Relaxed structures: Fm-3m BaTe(100) on P41212 TeO2(100)

3 cells of BaTe(100) on 2 of TeO2(100), with [011] along [010]; the film is strained by +2.1% and −3.8% in the plane and +0.5% along its normal. The learned potential PET-MAD placed the film on the substrate, for up to three pairs of terminations. DFT then relaxed up to 6 Å on each side of the interface, with the rest of the substrate held and the rest of the film rigid, and the same atoms of each slab alone.

The interface (18 Ba, 64 O and 50 Te atoms), relaxed in r2SCAN+rVV10:
132
Lattice="4.7759 0 0 0 15.2001 0 0 0 51.84" pbc="T T F"
Te 4.676 7.51 6.552
Te 4.676 15.11 6.552
O 3.181 6.397 6.727
O 3.181 13.997 6.727
O 4.06 1.507 7.289
O 4.06 9.107 7.289
O 1.652 4.142 7.523
O 1.652 11.742 7.523
O 0.884 6.99 8.111
O 0.884 14.59 8.111
Te 2.242 5.553 8.508
Te 2.242 13.153 8.508
Te 2.477 2.028 8.761
Te 2.477 9.628 8.761
O 3.623 3.411 9.345
O 3.623 11.011 9.345
O 3.119 0.584 9.851
O 0.723 5.252 9.944
O 3.119 8.184 9.851
O 0.723 12.852 9.944
O 1.242 2.409 10.406
O 1.242 10.009 10.406
Te 0.116 3.823 11.011
Te 0.116 11.423 11.011
Te 4.643 0.014 11.172
Te 4.643 7.615 11.172
O 3.517 6.19 11.721
O 3.517 13.79 11.721
O 4.119 1.411 12.349
O 1.731 4.289 12.272
O 4.119 9.011 12.349
O 1.731 11.889 12.272
O 1.155 7.111 12.848
O 1.155 14.711 12.848
Te 2.279 5.7 13.395
Te 2.279 13.3 13.395
Te 2.497 1.9 13.613
Te 2.497 9.5 13.613
O 3.62 3.311 14.161
O 3.62 10.911 14.161
O 3.044 0.489 14.737
O 0.656 5.211 14.66
O 3.044 8.089 14.737
O 0.656 12.811 14.66
O 1.233 2.389 15.236
O 1.233 9.989 15.236
Te 0.109 3.8 15.783
Te 0.109 11.4 15.783
Te 4.667 0 16.001
Te 4.667 7.6 16.001
O 3.543 6.189 16.549
O 3.543 13.789 16.549
O 1.731 4.289 17.047
O 1.731 11.889 17.047
O 4.119 1.411 17.125
O 4.119 9.011 17.125
O 1.155 7.111 17.624
O 1.155 14.711 17.624
Te 2.279 5.7 18.171
Te 2.279 13.3 18.171
Te 2.497 1.9 18.389
Te 2.497 9.5 18.389
O 3.62 3.311 18.937
O 3.62 10.911 18.937
O 0.656 5.211 19.436
O 0.656 12.811 19.436
O 3.044 0.489 19.513
O 3.044 8.089 19.513
O 1.219 2.359 20.052
O 1.273 10.031 20.06
Te 0.152 3.816 20.596
Te 0.085 11.41 20.576
Te 4.705 7.621 20.736
Te 4.643 15.187 20.799
O 3.702 6.165 21.375
O 3.566 13.756 21.388
O 1.831 4.34 21.782
O 3.901 1.342 21.91
O 4.121 9.002 21.874
O 1.566 12.025 21.939
O 1.374 7.293 22.251
O 1.194 14.893 22.408
Te 2.256 5.786 22.928
Te 2.216 13.423 23.001
Te 2.62 9.554 23.178
O 3.801 11.08 23.362
Te 2.903 1.858 23.539
O 0.481 5.418 23.909
O 4.589 2.717 23.952
O 3.293 8.527 24.54
O 0.645 13.107 24.458
O 3.077 0.399 24.621
O 1.424 10.364 24.924
O 2.153 3.667 25.247
Te 4.733 11.502 25.18
Te 0.331 4.102 25.276
Ba 2.777 9.06 27.055
Ba 3.006 14.622 27.076
Te 0.509 6.604 27.6
Te 0.535 1.763 27.746
Te 0.902 12.018 27.873
Ba 2.905 4.175 27.966
Te 2.84 9.257 31.064
Te 2.849 14.326 31.118
Ba 0.459 1.592 31.243
Ba 0.455 6.782 31.2
Ba 0.438 11.794 31.237
Te 2.842 4.195 31.306
Te 0.45 1.657 34.716
Ba 2.838 4.191 34.716
Te 0.45 6.724 34.716
Ba 2.838 9.258 34.716
Te 0.45 11.791 34.716
Ba 2.838 14.324 34.716
Ba 0.45 1.657 38.242
Te 2.838 4.191 38.242
Ba 0.45 6.724 38.242
Te 2.838 9.258 38.242
Ba 0.45 11.791 38.242
Te 2.838 14.324 38.242
Te 0.454 1.664 41.748
Te 0.454 6.73 41.748
Te 0.454 11.797 41.748
Ba 2.844 4.196 41.77
Ba 2.844 9.263 41.77
Ba 2.844 14.329 41.77
Ba 0.457 1.661 45.176
Ba 0.457 6.728 45.176
Ba 0.457 11.794 45.176
Te 2.843 4.196 45.257
Te 2.843 9.263 45.257
Te 2.843 14.329 45.257

The strained slab of Fm-3m BaTe(100) alone (18 Ba and 18 Te atoms), relaxed in r2SCAN+rVV10:
36
Lattice="4.7759 0 0 0 15.2001 0 0 0 30.72" pbc="T T F"
Te 0.424 1.639 6.581
Te 0.423 6.706 6.581
Te 0.423 11.772 6.581
Ba 2.815 4.171 6.662
Ba 2.813 9.237 6.663
Ba 2.814 14.304 6.662
Ba 0.418 1.636 10.068
Te 2.805 4.171 10.092
Ba 0.418 6.702 10.07
Te 2.805 9.238 10.092
Ba 0.418 11.769 10.068
Te 2.806 14.304 10.092
Te 0.417 1.636 13.598
Ba 2.805 4.169 13.598
Te 0.417 6.702 13.598
Ba 2.805 9.236 13.598
Te 0.417 11.769 13.598
Ba 2.805 14.303 13.598
Ba 0.417 1.636 17.125
Te 2.805 4.169 17.125
Ba 0.417 6.702 17.125
Te 2.805 9.236 17.125
Ba 0.417 11.769 17.125
Te 2.805 14.303 17.125
Te 0.421 1.642 20.631
Te 0.421 6.708 20.631
Te 0.421 11.775 20.631
Ba 2.811 4.174 20.652
Ba 2.811 9.241 20.652
Ba 2.811 14.308 20.652
Ba 0.424 1.639 24.058
Te 2.811 4.174 24.139
Ba 0.424 6.706 24.058
Te 2.811 9.241 24.139
Ba 0.424 11.773 24.058
Te 2.811 14.308 24.139
